Relaxed surfaces of CrNbSe5 (P21/m)

Miller indices refer to the conventional cell with roughly a = 9.3 Å, b = 3.6 Å, c = 10.5 Å, beta = 116.2°. A slab's termination, or an adsorbate's site, needn't be the most stable one. Unless it was free, the lattice is the bulk crystal's, which may come from another functional.

A (100) slab with N added as an adsorbate (Cr4NNb4Se20, net moment 9.2 μB), relaxed in RPBE with the first 16 atoms held:
29
Lattice="7.0771 0 0 0 10.4686 0 0 0 22.5989" pbc="T T F"
Se 2.654 0.84 6.127
Se 6.192 0.84 6.127
Se 2.654 9.153 7.109
Se 6.192 9.153 7.109
Se 0.885 3.23 7.727
Se 4.423 3.23 7.727
Nb 0.885 0.491 8.097
Nb 4.423 0.491 8.097
Se 2.654 6.265 8.877
Se 6.192 6.265 8.877
Cr 2.654 3.85 9.445
Cr 6.192 3.85 9.445
Se 2.654 1.334 9.901
Se 6.192 1.334 9.901
Se 0.885 9.135 10.197
Se 4.423 9.135 10.197
N 2.654 5.534 10.559
Cr 0.932 6.546 10.768
Cr 4.376 6.546 10.768
Se 0.716 4.032 11.302
Se 4.592 4.032 11.302
Nb 2.654 10.023 12.031
Nb 6.192 9.978 12.001
Se 6.192 7.204 12.381
Se 2.654 7.359 12.532
Se 0.861 1.344 12.993
Se 4.447 1.344 12.993
Se 0.882 9.658 13.993
Se 4.426 9.658 13.993

A (100) slab with N added as an adsorbate (Cr4NNb4Se20, net moment 10.8 μB), relaxed in RPBE with the first 16 atoms held:
29
Lattice="7.0771 0 0 0 10.4686 0 0 0 22.5989" pbc="T T F"
Se 2.654 0.84 6.127
Se 6.192 0.84 6.127
Se 2.654 9.153 7.109
Se 6.192 9.153 7.109
Se 0.885 3.23 7.727
Se 4.423 3.23 7.727
Nb 0.885 0.491 8.097
Nb 4.423 0.491 8.097
Se 2.654 6.265 8.877
Se 6.192 6.265 8.877
Cr 2.654 3.85 9.445
Cr 6.192 3.85 9.445
Se 2.654 1.334 9.901
Se 6.192 1.334 9.901
Se 0.885 9.135 10.197
Se 4.423 9.135 10.197
Cr 0.884 6.563 10.591
Cr 4.424 6.633 10.59
Se 0.885 4.112 11.152
Se 4.423 4.237 11.226
Nb 2.558 10.09 12.006
Nb 6.288 10.09 12.006
N 0.885 6.54 12.526
Se 2.606 7.416 12.606
Se 6.24 7.415 12.605
Se 4.423 1.389 12.937
Se 0.884 1.523 12.933
Se 4.423 9.728 13.95
Se 0.885 9.937 14.098

A (100) slab with N added as an adsorbate (Cr4NNb4Se20, net moment 9.4 μB), relaxed in RPBE with the first 16 atoms held:
29
Lattice="7.0771 0 0 0 10.4686 0 0 0 22.5989" pbc="T T F"
Se 2.654 0.84 6.127
Se 6.192 0.84 6.127
Se 2.654 9.153 7.109
Se 6.192 9.153 7.109
Se 0.885 3.23 7.727
Se 4.423 3.23 7.727
Nb 0.885 0.491 8.097
Nb 4.423 0.491 8.097
Se 2.654 6.265 8.877
Se 6.192 6.265 8.877
Cr 2.654 3.85 9.445
Cr 6.192 3.85 9.445
Se 2.654 1.334 9.901
Se 6.192 1.334 9.901
Se 0.885 9.135 10.197
Se 4.423 9.135 10.197
Cr 4.423 6.655 10.633
Cr 0.885 6.499 10.817
Se 0.884 3.799 11.227
Se 4.423 4.233 11.217
Nb 2.656 10.04 11.999
Nb 6.191 10.04 11.999
N 0.885 5.394 12.184
Se 2.72 7.361 12.374
Se 6.126 7.362 12.374
Se 4.423 1.391 12.954
Se 0.885 1.331 13.059
Se 0.885 9.598 13.961
Se 4.423 9.725 13.985

A (100) slab with H added as an adsorbate (Cr4HNb4Se20, net moment 11.2 μB), relaxed in RPBE with the first 14 atoms held:
29
Lattice="7.0771 0 0 0 10.4686 0 0 0 22.5989" pbc="T T F"
Se 2.654 0.84 6.127
Se 6.192 0.84 6.127
Se 2.654 9.153 7.109
Se 6.192 9.153 7.109
Se 0.885 3.23 7.727
Se 4.423 3.23 7.727
Nb 0.885 0.491 8.097
Nb 4.423 0.491 8.097
Se 2.654 6.265 8.877
Se 6.192 6.265 8.877
Cr 2.654 3.85 9.445
Cr 6.192 3.85 9.445
Se 2.654 1.334 9.901
Se 6.192 1.334 9.901
Se 0.883 9.157 10.228
Se 4.425 9.157 10.228
Cr 0.804 6.619 10.621
Cr 4.504 6.619 10.621
Se 0.881 4.215 11.224
Se 4.427 4.213 11.225
Nb 6.193 10.022 12.017
Nb 2.653 10.064 12.034
Se 2.655 7.321 12.23
Se 6.192 7.267 12.409
Se 0.877 1.393 12.983
Se 4.431 1.394 12.98
H 2.654 6.76 13.613
Se 0.879 9.734 14.021
Se 4.429 9.736 14.02

A (100) slab with N added as an adsorbate (Cr4NNb4Se20, net moment 9.1 μB), relaxed in RPBE with the first 14 atoms held:
29
Lattice="7.0771 0 0 0 10.4686 0 0 0 22.5989" pbc="T T F"
Se 2.654 0.84 6.127
Se 6.192 0.84 6.127
Se 2.654 9.153 7.109
Se 6.192 9.153 7.109
Se 0.885 3.23 7.727
Se 4.423 3.23 7.727
Nb 0.885 0.491 8.097
Nb 4.423 0.491 8.097
Se 2.654 6.265 8.877
Se 6.192 6.265 8.877
Cr 2.654 3.85 9.445
Cr 6.192 3.85 9.445
Se 2.654 1.334 9.901
Se 6.192 1.334 9.901
Se 0.898 9.107 10.253
Se 4.41 9.107 10.253
N 2.654 5.533 10.56
Cr 0.933 6.533 10.784
Cr 4.375 6.533 10.784
Se 0.717 4.023 11.304
Se 4.591 4.023 11.304
Nb 6.192 9.972 12.028
Nb 2.654 10.021 12.065
Se 6.192 7.189 12.407
Se 2.654 7.344 12.558
Se 0.86 1.343 13.012
Se 4.448 1.343 13.012
Se 0.879 9.664 14.027
Se 4.429 9.664 14.027

A (100) slab with N added as an adsorbate (Cr4NNb4Se20, net moment 10.6 μB), relaxed in RPBE with the first 14 atoms held:
29
Lattice="7.0771 0 0 0 10.4686 0 0 0 22.5989" pbc="T T F"
Se 2.654 0.84 6.127
Se 6.192 0.84 6.127
Se 2.654 9.153 7.109
Se 6.192 9.153 7.109
Se 0.885 3.23 7.727
Se 4.423 3.23 7.727
Nb 0.885 0.491 8.097
Nb 4.423 0.491 8.097
Se 2.654 6.265 8.877
Se 6.192 6.265 8.877
Cr 2.654 3.85 9.445
Cr 6.192 3.85 9.445
Se 2.654 1.334 9.901
Se 6.192 1.334 9.901
Se 0.884 9.147 10.228
Se 4.423 9.199 10.354
Cr 0.885 6.582 10.604
Cr 4.423 6.658 10.598
Se 0.885 4.12 11.145
Se 4.423 4.256 11.22
Nb 2.499 10.131 12.06
Nb 6.346 10.131 12.06
N 0.885 6.547 12.543
Se 2.584 7.445 12.627
Se 6.262 7.445 12.627
Se 4.423 1.403 12.959
Se 0.884 1.59 13
Se 4.423 9.748 13.965
Se 0.884 10.014 14.187

A (100) slab with N added as an adsorbate (Cr4NNb4Se20, net moment 9.4 μB), relaxed in RPBE with the first 14 atoms held:
29
Lattice="7.0771 0 0 0 10.4686 0 0 0 22.5989" pbc="T T F"
Se 2.654 0.84 6.127
Se 6.192 0.84 6.127
Se 2.654 9.153 7.109
Se 6.192 9.153 7.109
Se 0.885 3.23 7.727
Se 4.423 3.23 7.727
Nb 0.885 0.491 8.097
Nb 4.423 0.491 8.097
Se 2.654 6.265 8.877
Se 6.192 6.265 8.877
Cr 2.654 3.85 9.445
Cr 6.192 3.85 9.445
Se 2.654 1.334 9.901
Se 6.192 1.334 9.901
Se 4.423 9.192 10.211
Se 0.885 9.11 10.262
Cr 4.423 6.69 10.628
Cr 0.885 6.503 10.817
Se 0.885 3.822 11.228
Se 4.423 4.254 11.21
Nb 2.658 10.06 12.023
Nb 6.188 10.059 12.023
N 0.887 5.414 12.197
Se 2.728 7.374 12.384
Se 6.119 7.373 12.384
Se 4.423 1.417 12.972
Se 0.885 1.348 13.079
Se 0.885 9.622 13.988
Se 4.423 9.749 14.008

A (100) slab with N added as an adsorbate (Cr4NNb4Se20, net moment 9.5 μB), relaxed in r2SCAN with the first 14 atoms held:
29
Lattice="7.0771 0 0 0 10.4686 0 0 0 22.5442" pbc="T T F"
Se 2.654 0.857 6.187
Se 6.192 0.857 6.187
Se 2.654 9.187 7.152
Se 6.192 9.187 7.152
Se 0.885 3.224 7.738
Se 4.423 3.224 7.738
Nb 0.885 0.511 8.116
Nb 4.423 0.511 8.116
Se 2.654 6.243 8.851
Se 6.192 6.243 8.851
Cr 2.654 3.838 9.445
Cr 6.192 3.838 9.445
Se 2.654 1.339 9.897
Se 6.192 1.339 9.897
Se 0.901 9.106 10.206
Se 4.407 9.106 10.206
N 2.654 5.555 10.515
Cr 0.916 6.551 10.742
Cr 4.392 6.551 10.742
Se 0.727 4.05 11.273
Se 4.581 4.05 11.273
Nb 2.654 10.009 11.998
Nb 6.192 9.962 11.952
Se 6.192 7.213 12.338
Se 2.654 7.354 12.491
Se 0.858 1.317 12.921
Se 4.45 1.317 12.921
Se 0.878 9.658 13.917
Se 4.43 9.658 13.917

A (100) slab with N added as an adsorbate (Cr4NNb4Se20, net moment 10.5 μB), relaxed in r2SCAN with the first 14 atoms held:
29
Lattice="7.0771 0 0 0 10.4686 0 0 0 22.5442" pbc="T T F"
Se 2.654 0.857 6.187
Se 6.192 0.857 6.187
Se 2.654 9.187 7.152
Se 6.192 9.187 7.152
Se 0.885 3.224 7.738
Se 4.423 3.224 7.738
Nb 0.885 0.511 8.116
Nb 4.423 0.511 8.116
Se 2.654 6.243 8.851
Se 6.192 6.243 8.851
Cr 2.654 3.838 9.445
Cr 6.192 3.838 9.445
Se 2.654 1.339 9.897
Se 6.192 1.339 9.897
Se 0.885 9.133 10.192
Se 4.423 9.194 10.305
Cr 0.885 6.553 10.515
Cr 4.423 6.661 10.563
Se 0.885 4.148 11.126
Se 4.423 4.275 11.192
Nb 2.514 10.123 11.992
Nb 6.333 10.123 11.992
N 0.885 6.637 12.437
Se 2.567 7.467 12.581
Se 6.279 7.467 12.581
Se 4.423 1.39 12.876
Se 0.885 1.563 12.903
Se 4.423 9.759 13.871
Se 0.885 10.011 14.08

A (100) slab with O added as an adsorbate (Cr4Nb4OSe20, net moment 10.7 μB), relaxed in RPBE with the first 16 atoms held:
29
Lattice="7.0771 0 0 0 10.4686 0 0 0 22.5989" pbc="T T F"
Se 2.654 0.84 6.127
Se 6.192 0.84 6.127
Se 2.654 9.153 7.109
Se 6.192 9.153 7.109
Se 0.885 3.23 7.727
Se 4.423 3.23 7.727
Nb 0.885 0.491 8.097
Nb 4.423 0.491 8.097
Se 2.654 6.265 8.877
Se 6.192 6.265 8.877
Cr 2.654 3.85 9.445
Cr 6.192 3.85 9.445
Se 2.654 1.334 9.901
Se 6.192 1.334 9.901
Se 0.885 9.135 10.197
Se 4.423 9.135 10.197
Cr 4.424 6.644 10.644
Cr 0.884 6.702 10.821
Se 0.885 3.687 11.19
Se 4.423 4.233 11.224
Nb 2.66 10.041 12.014
Nb 6.186 10.04 12.014
O 0.882 5.242 12.056
Se 2.728 7.373 12.412
Se 6.118 7.373 12.413
Se 4.424 1.413 12.946
Se 0.884 1.345 13.035
Se 0.885 9.603 13.976
Se 4.422 9.761 14.002

A (100) slab with CO added as an adsorbate (CCr4Nb4OSe20, net moment 10.8 μB), relaxed in RPBE with the first 16 atoms held:
30
Lattice="7.0771 0 0 0 10.4686 0 0 0 22.5989" pbc="T T F"
Se 2.654 0.84 6.127
Se 6.192 0.84 6.127
Se 2.654 9.153 7.109
Se 6.192 9.153 7.109
Se 0.885 3.23 7.727
Se 4.423 3.23 7.727
Nb 0.885 0.491 8.097
Nb 4.423 0.491 8.097
Se 2.654 6.265 8.877
Se 6.192 6.265 8.877
Cr 2.654 3.85 9.445
Cr 6.192 3.85 9.445
Se 2.654 1.334 9.901
Se 6.192 1.334 9.901
Se 0.885 9.135 10.197
Se 4.423 9.135 10.197
Cr 0.885 6.62 10.653
Cr 4.423 6.62 10.653
Se 0.885 4.206 11.223
Se 4.423 4.206 11.224
Nb 2.654 9.973 12.004
Nb 6.193 9.973 12.004
Se 2.654 7.237 12.375
Se 6.192 7.237 12.375
Se 0.885 1.311 12.985
Se 4.423 1.311 12.986
Se 0.885 9.628 13.977
Se 4.423 9.626 13.975
C 0.885 4.602 16.134
O 0.885 5.732 16.279

A (100) slab with Cl added as an adsorbate (ClCr4Nb4Se20, net moment 11 μB), relaxed in r2SCAN with the first 14 atoms held:
29
Lattice="7.0771 0 0 0 10.4686 0 0 0 22.5442" pbc="T T F"
Se 2.654 0.857 6.187
Se 6.192 0.857 6.187
Se 2.654 9.187 7.152
Se 6.192 9.187 7.152
Se 0.885 3.224 7.738
Se 4.423 3.224 7.738
Nb 0.885 0.511 8.116
Nb 4.423 0.511 8.116
Se 2.654 6.243 8.851
Se 6.192 6.243 8.851
Cr 2.654 3.838 9.445
Cr 6.192 3.838 9.445
Se 2.654 1.339 9.897
Se 6.192 1.339 9.897
Se 0.884 9.128 10.157
Se 4.423 9.144 10.18
Cr 0.884 6.63 10.587
Cr 4.424 6.625 10.59
Se 4.423 4.228 11.192
Se 0.885 4.279 11.179
Nb 2.618 9.94 11.993
Nb 6.229 9.94 11.993
Se 2.659 7.233 12.269
Se 6.188 7.233 12.271
Se 0.885 1.274 12.709
Se 4.423 1.229 12.931
Se 4.424 9.552 13.881
Se 0.886 9.55 14.023
Cl 0.888 7.459 15.109

A (100) slab with Cl added as an adsorbate (ClCr4Nb4Se20, net moment 11.5 μB), relaxed in r2SCAN with the first 14 atoms held:
29
Lattice="7.0771 0 0 0 10.4686 0 0 0 22.5442" pbc="T T F"
Se 2.654 0.857 6.187
Se 6.192 0.857 6.187
Se 2.654 9.187 7.152
Se 6.192 9.187 7.152
Se 0.885 3.224 7.738
Se 4.423 3.224 7.738
Nb 0.885 0.511 8.116
Nb 4.423 0.511 8.116
Se 2.654 6.243 8.851
Se 6.192 6.243 8.851
Cr 2.654 3.838 9.445
Cr 6.192 3.838 9.445
Se 2.654 1.339 9.897
Se 6.192 1.339 9.897
Se 0.881 9.144 10.184
Se 4.427 9.144 10.184
Cr 0.802 6.618 10.569
Cr 4.506 6.618 10.569
Se 0.882 4.236 11.195
Se 4.426 4.236 11.195
Nb 6.192 9.993 11.948
Nb 2.654 10.05 11.952
Se 2.654 7.339 12.095
Se 6.192 7.257 12.325
Se 0.872 1.338 12.907
Se 4.436 1.338 12.907
Se 0.889 9.696 13.909
Se 4.419 9.696 13.909
Cl 2.654 6.574 14.18
